Relaxed point defects in Cu2CdSnSeS3 (Cm)

Each is one defect in a periodic cell, named by the atoms that it adds and removes. Nearby atoms may have rearranged, and its site needn't be the most stable one. Unless it was free, the lattice is the bulk crystal's, which may come from another functional.

One interstitial Ni atom (Cd6Cu12NiS18Se6Sn6, charge +1, atomic moments summing to 1 μB), loosely relaxed in HSE06:
49
Lattice="3.9577 -7.9866 -5.5176 4.0259 -7.9866 5.5165 -7.9836 -7.9866 0.0011" pbc="T T T"
S -2.038 -13.887 -4.324
S 1.863 -9.85 -4.262
Cd -1.999 -15.975 -2.874
Sn -2.047 -11.963 -2.853
Cd 2.017 -12.061 -2.835
Sn 1.903 -7.989 -2.665
S 0.025 -15.968 -1.352
S -3.94 -11.971 -1.353
Se -0.083 -19.961 -1.256
Se 3.914 -15.956 -1.321
Se -0.082 -11.962 -1.28
S 4.037 -11.988 -1.337
Se -0.08 -4.012 -1.289
Se -4.067 -7.976 -1.25
S -0.018 -7.981 -1.248
Se 3.939 -7.973 -1.215
Cu 0.073 -22.026 -0.012
Cu 3.961 -18.05 -0.017
Cu 0.006 -17.851 -0.011
Ni 6.405 -15.988 -0.031
Cu -0.002 -14.08 -0.025
Cu 3.932 -13.886 -0.003
Cu -4.001 -13.843 0.002
Cu -4.001 -10.095 -0.009
Cu 3.983 -10.11 -0.012
Cu -0.041 -9.893 0.029
Cu -0.022 -6.087 0.042
Cu -4.012 -5.862 -0.021
Cu 0.064 -1.972 -0.008
S -2.008 -17.89 1.135
S 1.965 -18.042 1.18
S 5.892 -14.116 1.237
S -2.003 -14.025 1.159
S 1.947 -13.904 1.194
S -5.995 -10.08 1.203
S 1.972 -10.111 1.158
S -2.043 -9.912 1.181
S -2.038 -6.08 1.161
S 1.981 -5.88 1.168
Cd 2.037 -8.002 2.539
Sn -1.897 -15.962 2.576
Sn -2.057 -7.992 2.649
Cd -1.93 -19.902 2.668
Cd 2.046 -15.979 2.664
Cd -1.944 -11.97 2.669
Sn 1.957 -11.991 2.674
Sn 1.975 -4.002 2.688
S -3.841 -15.993 4.083
S 0.079 -11.956 4.185

One interstitial Ni atom (Cd6Cu12NiS18Se6Sn6), relaxed in HSE06:
49
Lattice="3.9577 -7.9866 -5.5176 4.0259 -7.9866 5.5165 -7.9836 -7.9866 0.0011" pbc="T T T"
S 1.954 -9.903 -4.352
S -2.033 -13.872 -4.318
Cd -1.971 -15.977 -2.888
Cd 2.041 -11.978 -2.893
Sn 1.946 -8.005 -2.856
Cd -5.919 -12.087 -2.834
Sn -2.026 -11.962 -2.832
S 4.05 -11.997 -1.361
S 0.049 -7.977 -1.362
Se -0.031 -19.99 -1.292
S 0.051 -15.976 -1.335
Se 3.944 -15.965 -1.278
S -3.917 -11.956 -1.336
Se -0.03 -11.952 -1.29
Se 3.932 -7.975 -1.268
Se -0.04 -3.973 -1.277
Se -4.036 -7.971 -1.175
Cu 0.017 -22.075 0.029
Cu 3.996 -18.062 0.003
Cu 0.004 -17.909 0
Cu 0.023 -14.057 -0.004
Cu 3.986 -13.877 -0.005
Cu -3.989 -13.845 0.015
Cu -3.969 -10.103 0.046
Cu 4.004 -10.119 -0.004
Cu 0.011 -9.856 -0.015
Cu 0.023 -6.091 -0.027
Cu 0.009 -1.896 0.039
Cu -3.979 -5.852 0.055
Ni -1.696 -15.972 0.498
S -2.012 -18.038 1.158
S 1.995 -18.05 1.184
S 5.979 -14.092 1.158
S -1.998 -13.907 1.154
S 1.997 -13.889 1.191
S -5.983 -10.089 1.197
S 1.996 -10.077 1.168
S -1.978 -9.871 1.176
S -1.973 -6.065 1.169
S 1.992 -5.907 1.172
Cd 2.076 -7.995 2.627
Cd 2.015 -15.974 2.662
Sn 2.01 -11.976 2.671
Cd -1.874 -11.889 2.692
Sn -1.992 -7.963 2.665
Sn 1.999 -4.014 2.681
Sn -1.99 -15.975 2.806
S -3.925 -15.979 4.217
S 0.133 -11.972 4.197

One interstitial Ni atom (Cd6Cu12NiS18Se6Sn6, charge +2), loosely relaxed in HSE06:
49
Lattice="3.9577 -7.9866 -5.5176 4.0259 -7.9866 5.5165 -7.9836 -7.9866 0.0011" pbc="T T T"
S -2.035 -13.856 -4.346
S 1.873 -9.897 -4.302
Cd -2.173 -15.994 -3.019
Sn -2.053 -11.996 -2.825
Cd 2.094 -11.951 -2.83
Sn 1.869 -7.974 -2.836
S -0.009 -16.007 -1.531
Se 0.04 -20.06 -1.387
S -3.917 -12.008 -1.291
Se -0.048 -11.905 -1.281
S 4.092 -11.94 -1.278
Se 3.863 -7.981 -1.289
S -0.013 -7.949 -1.338
Se -0.043 -3.945 -1.282
Se 3.916 -15.962 -1.221
Se -4.077 -7.965 -1.122
Cu 0.323 -17.933 -0.37
Cu 0.263 -14.043 -0.312
Cu 3.95 -18.092 0.001
Cu -4.014 -13.916 0.02
Cu 3.956 -13.847 0.014
Cu -3.995 -10.126 0.013
Cu 4.027 -10.035 0.04
Cu 0.024 -9.811 0.01
Cu 0.013 -6.052 -0.026
Cu -0.043 -22.006 0.129
Cu -3.961 -5.815 0.056
Cu -0.069 -1.947 0.12
Ni -0.918 -16.018 0.425
S -1.995 -9.918 1.142
S 1.971 -18.052 1.216
S -2.071 -14.322 1.246
S 5.919 -14.027 1.209
S 1.962 -13.903 1.207
S -6.01 -10.13 1.165
S 1.995 -10.061 1.176
S -1.972 -6.028 1.186
S 1.971 -5.924 1.196
S -2.058 -17.679 1.311
Cd -1.801 -12.017 2.542
Sn -1.865 -7.986 2.578
Cd -1.887 -19.987 2.694
Cd 1.957 -15.975 2.696
Sn 1.995 -11.958 2.67
Cd 2.035 -8.003 2.656
Sn 1.976 -4.021 2.681
Sn -2.164 -15.972 3.058
S 0.102 -11.98 4.17
S 3.882 -7.979 4.399

One interstitial Ni atom (Cd6Cu12NiS18Se6Sn6, charge +4), loosely relaxed in HSE06:
49
Lattice="3.9577 -7.9866 -5.5176 4.0259 -7.9866 5.5165 -7.9836 -7.9866 0.0011" pbc="T T T"
S -2.029 -13.95 -4.316
S 1.984 -9.88 -4.316
Cd -1.974 -16.069 -2.884
Cd 2.069 -11.979 -2.872
Sn -2.046 -12.119 -2.754
Sn 1.996 -7.972 -2.825
S 0.265 -15.991 -1.379
Se -0.007 -19.94 -1.269
Se 3.752 -15.925 -1.33
S -3.973 -12.014 -1.314
Se -0.017 -12.014 -1.26
S 4.05 -11.985 -1.318
Se -4.104 -7.954 -1.254
S 0.102 -7.966 -1.3
Se -0.06 -3.93 -1.252
Se 3.973 -7.965 -1.242
Ni 1.926 -17.215 -0.642
Cu -4.021 -10.08 -0.067
Cu 0.011 -9.899 -0.057
Cu 0.051 -6.03 -0.057
Cu -4.075 -5.818 -0.077
Cu 0.001 -22.036 0.008
Cu 0.043 -14.107 -0.021
Cu -4.03 -13.873 0.044
Cu 3.975 -13.854 0.032
Cu 3.941 -10.083 -0.049
Cu 0.017 -1.845 0
Cu 4.043 -18.14 0.143
Cu -0.162 -17.99 0.17
S -2.008 -9.89 1.025
S -2.01 -5.916 0.985
S -1.98 -14.076 1.132
S -2.11 -17.904 1.242
S 5.974 -14.077 1.16
S 1.989 -13.874 1.204
S -5.969 -10.114 1.161
S 1.974 -10.059 1.162
S 1.978 -5.928 1.232
S 1.975 -18.03 1.364
Sn -1.977 -7.879 2.338
Cd -1.928 -11.953 2.546
Cd -1.949 -20.024 2.652
Sn -2.029 -15.946 2.672
Sn 1.989 -11.956 2.68
Cd 2.083 -8.043 2.651
Sn 1.993 -4.011 2.701
Cd 2.073 -15.847 2.779
S 0.048 -11.914 4.132
S -3.921 -15.94 4.194
